Relaxed structures: amorphous Co60B20P10Ti10

A learned potential made each cell by melting and quenching, and DFT then relaxed it at 0 K.

A cell of the glass, with its volume free (20 B, 60 Co, 10 P and 10 Ti atoms), relaxed in r2SCAN:
100
Lattice="10.0494 0 0 0 10.0494 0 0 0 10.0494" pbc="T T T"
Co 2.544 8.25 0.317
Co 4.598 4.648 0.388
Co 9.908 8.306 0.444
Ti 8.673 2.493 0.527
Co 5.927 2.503 0.702
Co 1.072 2.888 0.741
P 2.544 4.443 0.874
Ti 8.477 6.522 0.97
Co 4.946 9.009 1.035
Co 0.644 0.278 1.21
Co 1.073 6.277 1.277
B 9.871 4.45 1.464
Co 7.001 0.385 1.735
B 5.892 4.231 1.743
Co 5.953 6.34 1.723
Co 3.408 2.574 1.765
Co 7.796 4.418 1.947
P 4.936 1.043 2.142
Ti 3.477 6.715 2.127
P 6.955 8.273 2.094
P 1.544 8.39 2.223
Co 2.98 10.025 2.493
P 8.985 0.925 2.582
Co 1.703 4.353 2.821
Co 4.335 4.502 2.926
Co 9.702 7.689 2.901
Ti 1.316 1.778 3.055
Co 9.587 5.498 3.133
Co 9.431 3.163 3.188
Ti 6.924 2.507 3.259
B 6.28 4.959 3.333
B 1.452 6.382 3.301
Co 7.431 6.851 3.778
Ti 5.155 9.175 3.809
Co 8.027 9.263 3.777
Co 0.669 9.625 3.906
Co 5.127 6.607 4.075
Co 4.682 1.97 4.189
Co 2.742 8.027 4.195
P 2.959 3.302 4.297
Co 8.959 1.298 4.749
Co 7.777 4.631 4.657
Co 2.927 5.543 4.737
B 9.903 4.591 4.84
B 9.078 7.87 4.8
Co 0.653 6.549 5.08
P 6.979 0.384 5.178
Ti 2.859 0.687 5.208
Co 5.244 4.383 5.236
Co 0.878 2.892 5.431
B 8.85 3.161 5.381
B 6.476 6.063 5.702
Co 6.913 2.451 5.754
Co 6.607 8.24 5.769
P 0.528 0.666 5.934
B 2.542 7.041 6.026
B 3.775 8.672 5.993
B 1.357 4.877 6.097
Co 5.021 0.465 6.179
Co 8.383 6.57 6.172
Co 1.512 8.76 6.199
Co 4.616 6.8 6.295
Co 3.037 3.575 6.447
Co 8.892 9.282 6.354
B 9.949 7.69 6.548
Co 9.468 4.543 6.809
Co 6.96 4.494 7.045
Co 5.146 2.798 7.128
B 2.829 5.528 7.084
Co 9.175 2.053 7.284
Co 7.059 0.43 7.389
B 3.58 1.695 7.409
Co 1.669 1.536 7.511
Co 1.034 6.414 7.481
Co 3.214 9.801 7.619
B 7.51 8.548 7.79
Co 5.367 8.709 7.789
Co 4.629 5.038 7.882
Co 6.667 6.731 7.901
Co 3.094 7.58 7.985
Ti 1.185 3.742 8.184
B 8.303 5.586 8.238
Co 9.06 7.462 8.422
Co 7.072 2.484 8.511
B 8.553 3.81 8.452
Co 0.976 9.135 8.46
Co 5.002 0.946 8.741
B 5.379 3.462 9.012
Co 8.827 9.983 8.954
Co 3.343 3.05 9.079
P 0.458 1.339 9.27
Co 2.569 5.731 9.292
B 4.024 9.044 9.267
B 1.027 7.083 9.385
Co 9.797 5.112 9.502
Co 6.949 4.76 9.648
Ti 4.913 6.891 9.579
P 6.907 0.674 9.714
Co 7.145 8.396 9.885
Ti 2.861 0.832 10.011

A cell of the glass, with its volume free (20 B, 60 Co, 10 P and 10 Ti atoms), relaxed in r2SCAN:
100
Lattice="10.062 0 0 0 10.062 0 0 0 10.062" pbc="T T T"
Ti 0.454 0.755 -0.001
B 2.21 2.663 0.029
Ti 1.999 5.323 0.007
Co 7.54 5.286 0.034
Co 6.158 3.203 0.073
P 9.585 4.527 0.057
Co 4.833 5.462 0.102
Co 2.998 8.831 0.216
P 4.982 7.741 0.541
P 0.927 7.736 0.681
Co 9.13 8.913 0.913
Co 5.052 1.186 1.244
Co 6.532 9.263 1.306
Co 7.924 1.078 1.361
Co 0.989 3.242 1.446
Co 8.405 3.414 1.82
Ti 7.745 6.966 1.814
Ti 3.883 3.899 1.907
Ti 2.512 1.318 1.973
Co 6.287 4.739 2.022
Co 9.995 5.398 1.987
Co 2.302 6.639 2.147
P 9.942 1.486 2.276
Co 1.452 9.307 2.27
P 6.351 2.519 2.425
Co 4.747 6.652 2.516
Co 4.09 9.265 2.497
B 1.758 4.752 2.619
Co 10.056 7.558 2.808
B 8.136 4.986 2.887
P 6.057 8.257 3.289
Ti 8.545 9.401 3.308
Co 6.199 0.432 3.363
Co 4.188 1.688 3.597
B 5.203 5.066 3.67
Co 8.343 1.695 3.771
B 9.083 6.073 3.757
Ti 9.952 3.621 3.9
B 2.711 9.963 3.885
Co 2.238 3.196 3.956
Co 7.16 3.779 4.126
Co 6.91 6.205 4.089
Co 2.776 7.885 4.076
Co 3.268 5.39 4.157
Co 0.705 0.968 4.289
B 4.354 3.61 4.254
Co 0.995 5.858 4.404
Co 0.601 8.736 4.631
B 7.233 0.657 5.05
B 2.773 1.377 4.959
Co 4.62 9.789 5.116
Co 5.867 2.172 5.239
Co 8.875 7.453 5.157
Co 6.866 8.721 5.222
Ti 4.753 7.122 5.264
Co 5.305 4.746 5.646
Co 8.987 5.064 5.587
B 1.722 4.207 5.655
Co 2.345 9.61 5.849
Co 8.886 9.998 5.894
Co 8.691 2.549 5.97
Co 3.58 3.16 6.047
P 2.282 7.221 6.157
Co 1.465 2.114 6.325
P 7.165 4.087 6.348
B 0.628 0.162 6.479
Co 7.003 6.378 6.484
B 0.209 3.703 6.667
Co 6.619 0.517 6.908
Co 0.38 8.088 6.937
P 5.653 8.736 7.045
Co 0.965 5.585 7.067
B 9.091 6.529 7.091
Ti 3.935 0.986 7.218
B 2.164 3.787 7.323
Ti 3.691 5.511 7.473
Co 3.635 8.348 7.542
Co 8.032 8.326 7.499
Co 5.651 2.744 7.574
Co 9.831 1.442 7.808
P 7.701 2.052 7.927
Co 8.776 4.567 7.934
B 9.67 9.562 7.967
Co 6.143 4.845 8.225
Co 1.715 9.858 8.172
B 1.93 1.846 8.408
B 7.668 6.393 8.389
Co 5.622 7.114 8.428
Co 1.776 7.383 8.73
Co 0.871 3.492 8.762
Co 3.67 3.455 8.895
Co 8.079 0.146 9.107
Co 9.53 6.701 9.239
B 3.685 7.107 9.2
Co 5.336 9.69 9.181
B 5.013 1.735 9.256
Co 3.227 1.041 9.675
Co 8.665 2.583 9.686
Co 7.329 7.912 9.731
B 6.54 1.068 9.957

A cell of the glass, with its volume free (20 B, 60 Co, 10 P and 10 Ti atoms), relaxed in r2SCAN:
100
Lattice="10.0629 0 0 0 10.0629 0 0 0 10.0629" pbc="T T T"
Co 9.132 8.908 0.032
B 0.867 5.906 0.236
B 0.866 7.774 0.23
B 0.509 0.268 0.341
Co 0.422 2.381 0.305
Co 6.395 1.495 0.383
Co 7.619 5.723 0.409
Ti 2.74 9.269 0.557
B 5.642 9.594 0.55
B 7.46 9.879 0.684
P 2.586 2.844 0.771
P 8.498 2.909 0.823
Co 7.007 7.94 0.921
Co 4.852 3.331 1.199
B 3.66 7.007 1.164
Co 3.057 5.034 1.252
Co 9.447 6.828 1.342
Co 8.895 0.789 1.551
Co 4.297 0.99 1.567
Co 5.417 6.058 1.671
Co 1.52 1.149 1.93
Ti 0.573 4.448 2
Co 1.82 6.999 1.958
Co 4.566 8.558 2.048
Co 0.623 8.945 2.005
Ti 6.919 3.735 2.362
Co 6.447 0.034 2.523
Co 7.699 6.078 2.703
Co 8.483 8.615 2.82
Co 2.969 2.812 2.95
P 4.414 4.513 3.033
Co 9.361 2.576 3.133
P 6.348 7.78 3.078
Co 2.838 9.681 3.212
B 4.737 0.6 3.45
Co 2.21 5.203 3.618
P 8.103 0.889 3.69
Co 5.255 2.538 3.676
Co 9.917 6.408 3.686
Ti 3.927 6.838 3.738
Co 0.182 0.287 3.793
P 8.696 4.511 3.881
P 1.394 2.057 4.248
B 9.871 8.384 4.268
Co 1.712 7.844 4.354
Co 4.975 8.957 4.441
Co 6.003 5.208 4.481
Co 7.7 7.254 4.766
Co 0.518 3.936 4.921
Co 6.422 0.795 5.024
Co 7.326 3.076 5.039
Co 3.746 1.112 5.109
B 2.97 9.273 5.213
Co 8.463 9.365 5.291
Ti 3.477 3.809 5.367
P 2.052 6.025 5.613
B 5.578 7.497 5.686
B 5.38 2.32 5.751
Co 8.348 5.262 5.862
Co 0.858 9.569 5.911
Ti 9.217 1.577 5.988
B 4.764 5.899 5.992
Co 3.562 7.652 6.104
B 6.602 6.185 6.263
Co 1.821 2.061 6.419
Ti 9.995 7.265 6.355
Ti 5.236 9.613 6.816
B 7.528 0.064 6.925
Co 7.274 8.036 6.917
Ti 5.787 4.18 7.128
Co 0.976 4.795 7.06
Co 2.843 10.015 7.139
Co 6.693 1.818 7.296
Co 4.113 2.074 7.386
Co 8.38 3.522 7.429
Co 3.265 5.468 7.462
B 0.711 0.671 7.598
B 2.625 3.513 7.647
B 9.305 5.35 7.64
Co 5.279 6.879 7.685
Co 9.194 9.268 7.677
Co 0.347 2.731 8.041
Co 7.507 5.88 8.148
P 3.442 8.225 8.228
Co 1.209 9.035 8.705
B 5.506 2.349 8.809
Co 9.786 6.878 8.842
B 7.963 7.758 8.845
Co 6.867 9.446 8.862
Ti 8.653 1.217 8.973
Co 2.196 1.456 8.959
Co 4.491 0.222 9.095
Co 4.206 3.959 9.062
Co 6.922 3.646 9.4
Co 1.784 4.323 9.38
Co 9.414 4.548 9.523
P 5.587 5.637 9.467
Co 2.478 6.799 9.55
B 4.093 2.013 9.77
Co 4.828 7.847 9.849

A cell of the glass, with its volume free (20 B, 60 Co, 10 P and 10 Ti atoms), relaxed in r2SCAN:
100
Lattice="10.0688 0 0 0 10.0688 0 0 0 10.0688" pbc="T T T"
Co 2.941 2.545 0.011
Co 8.028 7.833 0.209
Ti 4.066 0.149 0.467
Co 6.917 0.072 0.452
Co 3.743 6.627 0.693
Co 9.272 1.124 0.752
P 2.951 4.55 0.841
B 8.002 5.803 0.848
Co 0.069 8.423 0.942
Co 6.107 6.414 0.961
Co 1.314 5.922 1.163
B 9.538 6.533 1.231
Ti 9.369 3.906 1.342
B 5.961 3.372 1.418
P 0.656 0.192 1.929
Co 7.409 2.097 1.927
Co 2.221 8.452 1.854
P 6.729 8.513 1.881
Co 4.373 2.144 2.078
Co 4.706 4.658 2.093
Co 4.544 8.298 2.426
Ti 2.011 2.489 2.46
Co 7.148 4.717 2.494
Co 8.161 6.963 2.565
B 5.22 6.456 2.748
P 3.585 0.234 2.887
Co 6.186 0.261 2.994
P 0.848 4.754 3.104
Ti 2.954 6.041 3.103
Co 0.439 7.121 3.14
Co 9.671 1.937 3.186
Ti 8.71 9.616 3.37
B 8.124 3.276 3.513
B 3.947 3.731 3.646
Co 5.868 3.032 3.706
Co 1.564 0.218 3.752
Co 6.428 7.864 4.011
Co 9.078 4.963 4.231
B 7.415 6.056 4.327
B 4.543 7.361 4.317
Co 3.502 1.832 4.411
Co 5.489 5.458 4.383
Co 2.583 8.075 4.37
Co 7.668 1.551 4.558
Co 2.306 4.053 4.612
B 5.566 1.238 4.684
Co 4.578 9.525 4.679
Co 8.781 7.472 4.923
B 9.046 3.086 5.045
P 0.55 8.713 4.983
Ti 1.042 6.081 5.371
Ti 0.507 1.383 5.579
Co 7.195 4.118 5.553
Co 4.52 3.69 5.671
Co 3.604 6.152 5.726
Ti 6.756 9.523 5.81
B 6.225 2.294 5.875
Co 2.59 0.074 5.958
B 3.819 8.146 5.967
B 2.611 2.664 6.125
Co 6.83 6.728 6.234
Co 0.53 3.657 6.378
Co 9.031 9.613 6.379
B 2.57 4.502 6.547
Co 4.459 1.402 6.559
B 4.603 9.504 6.745
Co 8.26 2.182 6.791
Co 8.992 5.626 6.778
Co 1.987 7.931 6.83
B 8.559 7.645 6.931
Co 5.306 5.216 7.301
Co 5.058 7.719 7.537
P 1.267 9.797 7.688
B 7.805 0.455 7.801
Co 5.968 2.85 7.805
P 7.495 4.391 7.787
P 0.679 6.5 7.819
Co 2.071 1.754 7.86
Co 3.655 3.481 7.877
Co 3.151 5.999 8.031
Co 7.361 8.614 8.161
Co 5.754 0.265 8.311
Co 3.394 9.684 8.276
Co 9.707 0.966 8.359
Co 9.385 3.492 8.536
Co 9.843 8.441 8.489
B 4.112 1.601 8.622
Co 6.997 6.319 8.698
Ti 1.532 4.442 8.845
B 4.894 6.435 9.076
Co 7.662 1.909 9.231
Co 9.402 5.819 9.432
Ti 2.191 7.84 9.451
B 8.597 9.759 9.47
Co 4.826 4.483 9.652
P 0.747 2.305 9.806
Co 5.426 8.314 9.816
Co 1.524 0.19 9.958
Co 7.251 4.14 10.029
Co 5.516 2.058 10.053
